Relaxed structures: Pnma CaTiO3(010) on Pna21 CdP2(100)

1 cell of CaTiO3(010) on 1 of CdP2(100), with [001] along [001]; the film is strained by −0.8% and −3.6% in the plane and +1.7% along its normal. The learned potential PET-MAD placed the film on the substrate, for up to three pairs of terminations. DFT then relaxed up to 6 Å on each side of the interface, with the rest of the substrate held and the rest of the film rigid, and the same atoms of each slab alone.

The interface (10 Ca, 8 Cd, 30 O, 16 P and 10 Ti atoms), relaxed in r2SCAN+rVV10:
74
Lattice="5.1701 0 0 0 5.4024 0 0 0 51.2" pbc="T T F"
P 4.522 2.498 6.855
Cd 2.795 0.645 7.141
P 3.411 3.843 8.148
P 0.71 1.497 8.3
P 1.788 3.017 9.406
Cd 0.014 4.845 9.746
Cd 2.588 2.16 11.639
P 4.375 0.318 11.974
P 3.357 4.176 13.098
P 0.772 1.226 13.223
P 1.79 5.085 14.346
Cd 0.003 3.242 14.681
Cd 2.588 0.541 16.599
P 4.375 2.384 16.934
P 3.357 3.927 18.058
P 0.772 1.475 18.182
P 1.79 3.019 19.306
Cd 0.003 4.861 19.641
Cd 2.589 2.142 21.55
P 4.358 0.286 21.89
P 3.316 4.17 23.041
P 0.781 1.189 23.12
P 1.885 5.212 24.348
Cd 0.133 3.286 24.379
O 0.132 3.158 26.629
O 4.851 0.469 26.682
Ti 1.163 4.896 26.979
Ti 3.852 2.118 27.118
O 2.676 3.546 27.253
O 2.339 0.871 27.395
Ca 1.318 2.335 28.847
Ca 3.713 4.979 28.824
O 4.23 2 28.913
O 0.813 4.655 28.895
O 2.259 0.972 30.515
O 2.763 3.667 30.52
Ti 1.212 4.752 30.813
Ti 3.793 2.047 30.871
O 4.843 0.477 31.146
O 0.17 3.178 31.155
Ca 1.151 1.812 32.76
O 3.421 2.165 32.76
Ca 3.861 4.513 32.76
O 1.59 4.865 32.76
O 4.842 0.463 34.392
O 0.166 3.166 34.39
Ti 3.798 2.055 34.697
Ti 1.214 4.755 34.696
O 2.256 0.948 35
O 2.752 3.647 35.002
O 4.175 1.947 36.634
Ca 1.275 2.299 36.634
O 0.836 4.648 36.633
Ca 3.734 5 36.634
O 2.259 0.945 38.265
O 2.753 3.647 38.265
Ti 3.797 2.057 38.571
Ti 1.212 4.757 38.57
O 4.844 0.464 38.878
O 0.169 3.165 38.876
Ca 1.168 1.808 40.475
O 3.442 2.152 40.486
Ca 3.846 4.508 40.476
O 1.57 4.854 40.487
O 4.799 0.407 42.184
O 0.212 3.108 42.184
Ti 3.794 2.078 42.466
Ti 1.221 4.78 42.464
O 2.214 0.985 42.674
O 2.794 3.683 42.676
Ca 1.167 2.311 44.196
Ca 3.849 5.009 44.194
O 4.07 1.94 44.363
O 0.943 4.639 44.363

The strained slab of Pnma CaTiO3(010) alone (10 Ca, 30 O and 10 Ti atoms), relaxed in r2SCAN+rVV10:
50
Lattice="5.1701 0 0 0 5.4024 0 0 0 30.72" pbc="T T F"
O 4.85 0.452 6.513
O 0.155 3.153 6.513
Ti 3.899 2.125 6.91
Ti 1.106 4.826 6.91
O 2.333 0.822 7.097
O 2.673 3.524 7.097
Ca 1.327 2.275 8.629
Ca 3.678 4.976 8.63
O 4.212 1.958 8.743
O 0.794 4.66 8.743
O 2.252 0.953 10.349
O 2.755 3.655 10.349
Ti 3.788 2.017 10.684
Ti 1.213 4.717 10.684
O 4.846 0.468 10.997
O 0.161 3.169 10.996
Ca 1.147 1.795 12.594
O 3.417 2.148 12.594
Ca 3.857 4.496 12.594
O 1.586 4.848 12.594
O 4.838 0.446 14.226
O 0.163 3.149 14.224
Ti 3.794 2.038 14.53
Ti 1.21 4.738 14.53
O 2.252 0.93 14.834
O 2.749 3.63 14.836
O 4.171 1.929 16.468
Ca 1.271 2.281 16.468
O 0.832 4.631 16.467
Ca 3.731 4.983 16.468
O 2.256 0.928 18.098
O 2.75 3.63 18.099
Ti 3.794 2.04 18.405
Ti 1.209 4.739 18.404
O 4.84 0.447 18.712
O 0.165 3.148 18.71
Ca 1.165 1.791 20.309
O 3.438 2.135 20.32
Ca 3.843 4.491 20.31
O 1.566 4.836 20.32
O 4.795 0.39 22.018
O 0.209 3.091 22.017
Ti 3.791 2.061 22.3
Ti 1.217 4.763 22.298
O 2.21 0.967 22.508
O 2.791 3.666 22.509
Ca 1.164 2.294 24.03
Ca 3.846 4.992 24.028
O 4.066 1.923 24.197
O 0.939 4.622 24.197

The interface (10 Ca, 8 Cd, 30 O, 16 P and 10 Ti atoms), relaxed in r2SCAN+rVV10:
74
Lattice="5.1701 0 0 0 5.4024 0 0 0 51.2" pbc="T T F"
P 4.522 2.498 6.818
Cd 2.795 0.645 7.104
P 3.411 3.843 8.111
P 0.71 1.497 8.263
P 1.788 3.017 9.369
Cd 0.014 4.845 9.709
Cd 2.588 2.16 11.602
P 4.375 0.318 11.938
P 3.357 4.176 13.061
P 0.772 1.226 13.185
P 1.79 5.085 14.309
Cd 0.003 3.242 14.644
Cd 2.588 0.541 16.562
P 4.375 2.384 16.897
P 3.357 3.927 18.021
P 0.772 1.475 18.145
P 1.79 3.019 19.269
Cd 0.003 4.861 19.604
Cd 2.59 2.162 21.519
P 4.338 0.283 21.829
P 0.75 1.199 23.042
P 3.36 4.16 23.033
P 1.908 5.263 24.265
Cd 0.209 3.291 24.444
O 0.224 2.824 26.644
O 3.566 0.08 26.811
Ca 0.587 0.524 26.835
Ca 3.127 3.219 26.865
O 2.122 1.837 28.351
O 1.586 4.536 28.361
Ti 3.187 0.255 28.602
Ti 0.573 2.964 28.669
O 4.74 1.307 28.945
O 4.163 3.966 28.948
O 2.8 0.326 30.611
Ca 3.226 2.66 30.62
O 0.955 3.03 30.576
Ca 0.535 5.386 30.612
O 4.708 1.338 32.216
O 4.214 4.037 32.218
Ti 3.17 0.226 32.522
Ti 0.586 2.926 32.522
O 2.125 1.818 32.828
O 1.628 4.521 32.826
O 3.547 0.118 34.459
Ca 0.647 0.47 34.459
O 0.208 2.819 34.459
Ca 3.107 3.171 34.46
O 2.126 1.818 36.091
O 1.631 4.519 36.09
Ti 3.17 0.228 36.397
Ti 0.585 2.928 36.396
O 4.711 1.336 36.702
O 4.216 4.037 36.704
O 2.793 0.336 38.334
Ca 3.233 2.684 38.334
O 0.962 3.036 38.334
Ca 0.523 5.386 38.334
O 4.705 1.354 39.931
O 4.22 4.055 39.932
Ti 3.165 0.205 40.234
Ti 0.592 2.906 40.232
O 2.13 1.837 40.57
O 1.627 4.539 40.57
O 3.585 0.14 42.175
O 0.173 2.84 42.175
Ca 0.702 0.46 42.285
Ca 3.056 3.162 42.282
O 2.054 1.712 43.827
O 1.71 4.413 43.828
Ti 3.276 0.314 44.006
Ti 0.484 3.015 44.005
O 4.704 1.342 44.404
O 4.231 4.043 44.407

The strained slab of Pnma CaTiO3(010) alone (10 Ca, 30 O and 10 Ti atoms), relaxed in r2SCAN+rVV10:
50
Lattice="5.1701 0 0 0 5.4024 0 0 0 30.72" pbc="T T F"
O 3.448 0.114 6.51
O 0.32 2.815 6.51
Ca 0.546 0.492 6.683
Ca 3.223 3.193 6.683
O 2.179 1.865 8.203
O 1.588 4.566 8.203
Ti 3.171 0.256 8.414
Ti 0.598 2.958 8.413
O 4.764 1.278 8.695
O 4.174 3.979 8.695
O 2.82 0.323 10.386
Ca 3.228 2.676 10.407
O 0.947 3.023 10.386
Ca 0.539 5.377 10.408
O 4.714 1.338 12.007
O 4.219 4.037 12.009
Ti 3.176 0.226 12.314
Ti 0.592 2.927 12.313
O 2.13 1.819 12.62
O 1.634 4.522 12.617
O 3.552 0.118 14.251
Ca 0.653 0.47 14.251
O 0.213 2.82 14.25
Ca 3.112 3.172 14.251
O 2.131 1.818 15.883
O 1.637 4.519 15.882
Ti 3.175 0.228 16.188
Ti 0.59 2.928 16.187
O 4.716 1.337 16.494
O 4.221 4.038 16.495
O 2.799 0.337 18.125
Ca 3.239 2.685 18.125
O 0.968 3.037 18.125
Ca 0.529 5.386 18.125
O 4.71 1.354 19.723
O 4.226 4.055 19.724
Ti 3.17 0.206 20.026
Ti 0.598 2.906 20.024
O 2.135 1.838 20.362
O 1.632 4.539 20.361
O 3.591 0.14 21.966
O 0.179 2.841 21.967
Ca 0.707 0.46 22.076
Ca 3.062 3.163 22.074
O 2.06 1.712 23.618
O 1.715 4.414 23.619
Ti 3.281 0.314 23.797
Ti 0.49 3.015 23.796
O 4.709 1.343 24.195
O 4.237 4.044 24.198
